Relaxed structures: Fm-3m LiCl(100) on Fm-3m PbSe(110)

6 cells of LiCl(100) on 3 of PbSe(110), with [011] along [1-1-2]; the film is strained by +4.7% and −1.3% in the plane and −1.0% along its normal. The learned potential PET-MAD placed the film on the substrate, for up to three pairs of terminations. DFT then relaxed up to 6 Å on each side of the interface, with the rest of the substrate held and the rest of the film rigid, and the same atoms of each slab alone.

The interface (48 Cl, 48 Li, 33 Pb and 33 Se atoms), relaxed in r2SCAN+rVV10:
162
Lattice="4.3452 6.145 0 -8.6904 6.145 0 0 0 56" pbc="T T F"
Se -0.003 2.986 6.821
Se -4.348 9.132 6.821
Se -0.003 9.132 6.821
Pb 0.002 0.197 6.858
Pb -4.344 6.342 6.858
Pb 0.002 6.342 6.858
Pb -2.175 3.083 8.764
Pb 2.17 3.083 8.764
Se -6.516 6.138 8.788
Se -2.171 6.138 8.788
Se 2.174 6.138 8.788
Pb -2.175 9.228 8.764
Pb 0.001 0.026 11.172
Se 0.002 3.039 11.173
Pb -4.344 6.171 11.172
Pb 0.001 6.171 11.172
Se -4.343 9.184 11.173
Se 0.002 9.185 11.173
Pb -2.173 3.072 13.254
Pb 2.173 3.073 13.254
Se -6.518 6.145 13.254
Se -2.173 6.145 13.254
Se 2.173 6.145 13.254
Pb -2.173 9.217 13.254
Pb 0 0 15.427
Se -4.345 3.072 15.427
Se 0 3.072 15.427
Pb -4.345 6.145 15.427
Pb 0 6.145 15.427
Se -4.345 9.217 15.427
Pb -2.173 3.072 17.599
Pb 2.173 3.073 17.599
Se -6.518 6.145 17.599
Se -2.173 6.145 17.599
Se 2.173 6.145 17.599
Pb -2.173 9.217 17.599
Pb 0 0 19.772
Se -4.345 3.072 19.772
Se 0 3.072 19.772
Pb -4.345 6.145 19.772
Pb 0 6.145 19.772
Se -4.345 9.217 19.772
Pb -2.173 3.072 21.944
Pb 2.173 3.073 21.944
Se -6.518 6.145 21.944
Se -2.173 6.145 21.944
Se 2.173 6.145 21.944
Pb -2.173 9.217 21.944
Pb 0.004 0.059 24.014
Se -0.005 3.021 24.04
Pb -4.338 6.204 24.014
Pb -0.003 6.216 24.016
Se -4.331 9.166 24.05
Se -0.02 9.169 24.056
Se -6.552 6.115 26.348
Se -2.142 6.138 26.322
Pb -2.155 3.101 26.403
Pb 2.182 3.087 26.419
Se 2.205 6.136 26.423
Pb -2.199 9.219 26.463
Pb -4.341 6.239 28.245
Pb 0.034 0.184 28.327
Se 0.006 3.026 28.339
Pb 0.009 6.304 28.308
Se -4.394 9.083 28.434
Se 0.026 9.157 28.425
Li -4.159 3.24 31.257
Li -4.781 8.566 31.36
Cl 3.464 4.901 31.508
Cl -4.488 5.869 31.459
Cl 0.565 6.805 31.489
Cl -7.393 7.819 31.512
Cl -1.628 3.821 31.551
Li 0.864 4.168 31.589
Cl -2.304 8.909 31.56
Li -1.208 1.331 31.715
Li -7.049 5.27 31.73
Li -1.979 6.362 31.762
Cl -4.139 3.28 34.041
Li -1.653 3.783 34.032
Li -4.503 5.838 34.03
Li 0.579 6.888 34.039
Li -7.341 7.898 34.023
Cl -4.857 8.409 34.025
Li -2.307 8.919 34.029
Li -5.252 10.938 34.023
Cl -1.246 1.233 34.09
Cl 0.93 4.294 34.05
Cl -7.026 5.333 34.095
Cl -1.966 6.352 34.108
Li -1.24 1.232 36.57
Li -4.137 3.28 36.57
Cl -1.603 3.792 36.57
Li 0.932 4.304 36.57
Li -7.034 5.329 36.57
Cl -4.499 5.841 36.57
Li -1.965 6.353 36.57
Cl 0.57 6.865 36.57
Cl -7.396 7.889 36.57
Li -4.861 8.401 36.57
Cl -2.327 8.913 36.57
Cl -5.223 10.962 36.57
Cl -1.24 1.232 39.086
Cl -4.137 3.28 39.086
Li -1.603 3.792 39.086
Cl 0.932 4.304 39.086
Cl -7.034 5.329 39.086
Li -4.499 5.841 39.086
Cl -1.965 6.353 39.086
Li 0.57 6.865 39.086
Li -7.396 7.889 39.086
Cl -4.861 8.401 39.086
Li -2.327 8.913 39.086
Li -5.223 10.962 39.086
Li -1.24 1.232 41.602
Li -4.137 3.28 41.602
Cl -1.603 3.792 41.602
Li 0.932 4.304 41.602
Li -7.034 5.329 41.602
Cl -4.499 5.841 41.602
Li -1.965 6.353 41.602
Cl 0.57 6.865 41.602
Cl -7.396 7.889 41.602
Li -4.861 8.401 41.602
Cl -2.327 8.913 41.602
Cl -5.223 10.962 41.602
Cl -1.24 1.232 44.118
Cl -4.137 3.28 44.118
Li -1.603 3.792 44.118
Cl 0.932 4.304 44.118
Cl -7.034 5.329 44.118
Li -4.499 5.841 44.118
Cl -1.965 6.353 44.118
Li 0.57 6.865 44.118
Li -7.396 7.889 44.118
Cl -4.861 8.401 44.118
Li -2.327 8.913 44.118
Li -5.223 10.962 44.118
Cl -1.604 3.791 46.605
Cl -4.501 5.84 46.605
Cl 0.569 6.864 46.605
Cl -7.398 7.888 46.605
Cl -2.328 8.912 46.605
Cl -5.225 10.961 46.605
Li -1.229 1.241 46.67
Li -4.126 3.289 46.67
Li 0.943 4.314 46.67
Li -7.023 5.338 46.67
Li -1.954 6.362 46.67
Li -4.85 8.41 46.67
Li -1.6 3.799 49.011
Li -4.496 5.847 49.011
Li 0.573 6.872 49.011
Li -7.393 7.896 49.011
Li -2.324 8.92 49.011
Li -5.221 10.968 49.011
Cl -1.238 1.233 49.183
Cl -4.135 3.282 49.183
Cl 0.934 4.306 49.183
Cl -7.032 5.33 49.183
Cl -1.963 6.354 49.183
Cl -4.859 8.402 49.183

The strained slab of Fm-3m LiCl(100) alone (48 Cl and 48 Li atoms), relaxed in r2SCAN+rVV10:
96
Lattice="4.3452 6.145 0 -8.6904 6.145 0 0 0 30.72" pbc="T T F"
Cl -1.596 3.778 6.522
Cl -4.491 5.837 6.518
Cl 0.572 6.856 6.521
Cl -7.393 7.883 6.523
Cl -2.319 8.909 6.521
Cl -5.215 10.952 6.522
Li -1.226 1.24 6.701
Li -4.128 3.283 6.705
Li 0.916 4.286 6.702
Li -7.036 5.329 6.7
Li -1.958 6.365 6.698
Li -4.837 8.421 6.707
Li -1.598 3.785 9.032
Li -4.493 5.839 9.012
Li 0.579 6.857 9.015
Li -7.386 7.884 9.027
Li -2.318 8.912 9.033
Li -5.224 10.959 9.022
Cl -1.236 1.221 9.1
Cl -4.131 3.273 9.102
Cl 0.937 4.297 9.098
Cl -7.026 5.323 9.1
Cl -1.958 6.344 9.1
Cl -4.856 8.394 9.101
Li -1.235 1.224 11.588
Li -4.131 3.272 11.588
Cl -1.597 3.784 11.588
Li 0.938 4.296 11.588
Li -7.028 5.321 11.588
Cl -4.494 5.833 11.588
Li -1.959 6.345 11.588
Cl 0.576 6.857 11.588
Cl -7.39 7.881 11.588
Li -4.856 8.393 11.588
Cl -2.321 8.905 11.588
Cl -5.218 10.954 11.588
Cl -1.235 1.224 14.104
Cl -4.131 3.272 14.104
Li -1.597 3.784 14.104
Cl 0.938 4.296 14.104
Cl -7.028 5.321 14.104
Li -4.494 5.833 14.104
Cl -1.959 6.345 14.104
Li 0.576 6.857 14.104
Li -7.39 7.881 14.104
Cl -4.856 8.393 14.104
Li -2.321 8.905 14.104
Li -5.218 10.954 14.104
Li -1.235 1.224 16.62
Li -4.131 3.272 16.62
Cl -1.597 3.784 16.62
Li 0.938 4.296 16.62
Li -7.028 5.321 16.62
Cl -4.494 5.833 16.62
Li -1.959 6.345 16.62
Cl 0.576 6.857 16.62
Cl -7.39 7.881 16.62
Li -4.856 8.393 16.62
Cl -2.321 8.905 16.62
Cl -5.218 10.954 16.62
Cl -1.235 1.224 19.136
Cl -4.131 3.272 19.136
Li -1.597 3.784 19.136
Cl 0.938 4.296 19.136
Cl -7.028 5.321 19.136
Li -4.494 5.833 19.136
Cl -1.959 6.345 19.136
Li 0.576 6.857 19.136
Li -7.39 7.881 19.136
Cl -4.856 8.393 19.136
Li -2.321 8.905 19.136
Li -5.218 10.954 19.136
Cl -1.598 3.783 21.623
Cl -4.495 5.832 21.623
Cl 0.574 6.856 21.623
Cl -7.392 7.88 21.623
Cl -2.323 8.904 21.623
Cl -5.219 10.953 21.623
Li -1.224 1.233 21.688
Li -4.121 3.281 21.688
Li 0.949 4.305 21.688
Li -7.017 5.33 21.688
Li -1.948 6.354 21.688
Li -4.845 8.402 21.688
Li -1.594 3.791 24.029
Li -4.491 5.839 24.029
Li 0.579 6.863 24.029
Li -7.387 7.888 24.029
Li -2.318 8.912 24.029
Li -5.215 10.96 24.029
Cl -1.233 1.225 24.202
Cl -4.13 3.274 24.202
Cl 0.94 4.298 24.202
Cl -7.026 5.322 24.202
Cl -1.957 6.346 24.202
Cl -4.854 8.394 24.202
